Relaxed structures: CsH3Cu2S2O10

In CsH3Cu2S2O10, every Cu atom was replaced by Zn or Cd. Each began in the structure of CsH3Cu2S2O10, and the atoms and the lattice relaxed within its symmetry.

CsH3Cu2S2O10 (C2/m), relaxed in PBEsol (VASP):
{"group": "C2/m", "cell": {"a": 8.973, "b": 6.292, "c": 8.757, "beta": 113.77}, "sites": [["Cs", "2a", 0, 0, 0], ["Cu", "4f", 0.25, 0.25, 0.5], ["H", "2c", 0, 0, 0.5], ["H", "4i", 0.1865, 0, 0.6786], ["O", "4i", 0.1404, 0.5, 0.928], ["O", "4i", 0.1481, 0, 0.5563], ["O", "4i", 0.1644, 0.5, 0.6603], ["O", "8j", 0.0538, 0.3037, 0.3014], ["S", "4i", 0.0533, 0.5, 0.7471]]}

CsH3Cu2S2O10 (C2/m), relaxed in AM05 (SIESTA):
{"group": "C2/m", "cell": {"a": 8.964, "b": 6.305, "c": 8.924, "beta": 113.35}, "sites": [["Cs", "2a", 0, 0, 0], ["Cu", "4f", 0.25, 0.25, 0.5], ["H", "2c", 0, 0, 0.5], ["H", "4i", 0.1846, 0, 0.676], ["O", "4i", 0.1403, 0.5, 0.9229], ["O", "4i", 0.1478, 0, 0.5556], ["O", "4i", 0.1663, 0.5, 0.6571], ["O", "8j", 0.0539, 0.3011, 0.3032], ["S", "4i", 0.0536, 0.5, 0.7434]]}

CsH3Zn2S2O10 (C2/m), relaxed in r2SCAN (VASP):
{"group": "C2/m", "cell": {"a": 8.753, "b": 6.264, "c": 8.666, "beta": 106.81}, "sites": [["Cs", "2a", 0, 0, 0], ["H", "2c", 0, 0, 0.5], ["H", "4i", 0.1512, 0, 0.6829], ["O", "4i", 0.1402, 0, 0.5688], ["O", "4i", 0.1409, 0.5, 0.9054], ["O", "4i", 0.1729, 0.5, 0.6369], ["O", "8j", 0.045, 0.3056, 0.3075], ["S", "4i", 0.0555, 0.5, 0.7356], ["Zn", "4f", 0.25, 0.25, 0.5]]}

CsH3Cd2S2O10 (C2/m), relaxed in r2SCAN (VASP):
{"group": "C2/m", "cell": {"a": 9.324, "b": 6.978, "c": 7.719, "beta": 111.79}, "sites": [["Cd", "4f", 0.25, 0.25, 0.5], ["Cs", "2a", 0, 0, 0], ["H", "2c", 0, 0, 0.5], ["H", "4i", 0.1688, 0, 0.7178], ["O", "4i", 0.1382, 0, 0.5831], ["O", "4i", 0.1707, 0.5, 0.9781], ["O", "4i", 0.1914, 0.5, 0.6744], ["O", "8j", 0.0143, 0.3252, 0.2774], ["S", "4i", 0.0817, 0.5, 0.7791]]}

CsH3Cd2S2O10 (C2/m), relaxed in AM05 (SIESTA):
{"group": "C2/m", "cell": {"a": 9.285, "b": 6.967, "c": 7.907, "beta": 111.69}, "sites": [["Cd", "4f", 0.25, 0.25, 0.5], ["Cs", "2a", 0, 0, 0], ["H", "2c", 0, 0, 0.5], ["H", "4i", 0.1698, 0, 0.7162], ["O", "4i", 0.1393, 0, 0.5822], ["O", "4i", 0.1732, 0.5, 0.9739], ["O", "4i", 0.2003, 0.5, 0.6746], ["O", "8j", 0.0123, 0.3208, 0.2817], ["S", "4i", 0.0848, 0.5, 0.7757]]}

CsH3Cd2S2O10 (C2/m), held on the lattice of CsH3Cu2S2O10, relaxed in PBEsol (VASP):
{"group": "C2/m", "cell": {"a": 8.973, "b": 6.291, "c": 8.762, "beta": 113.76}, "sites": [["Cd", "4f", 0.25, 0.25, 0.5], ["Cs", "2a", 0, 0, 0], ["H", "2c", 0, 0, 0.5], ["H", "4i", 0.1596, 0, 0.7097], ["O", "4i", 0.1401, 0, 0.5916], ["O", "4i", 0.1709, 0.5, 0.9503], ["O", "4i", 0.1991, 0.5, 0.6818], ["O", "8j", 0.0176, 0.3043, 0.2831], ["S", "4i", 0.084, 0.5, 0.77]]}

CsH3Cd2S2O10 (C2/m), held on the lattice of CsH3Cu2S2O10, relaxed in r2SCAN (VASP):
{"group": "C2/m", "cell": {"a": 8.96, "b": 6.277, "c": 8.726, "beta": 112.99}, "sites": [["Cd", "4f", 0.25, 0.25, 0.5], ["Cs", "2a", 0, 0, 0], ["H", "2c", 0, 0, 0.5], ["H", "4i", 0.1545, 0, 0.7087], ["O", "4i", 0.138, 0, 0.5925], ["O", "4i", 0.1663, 0.5, 0.9483], ["O", "4i", 0.1971, 0.5, 0.6815], ["O", "8j", 0.0191, 0.3059, 0.2838], ["S", "4i", 0.0818, 0.5, 0.7696]]}
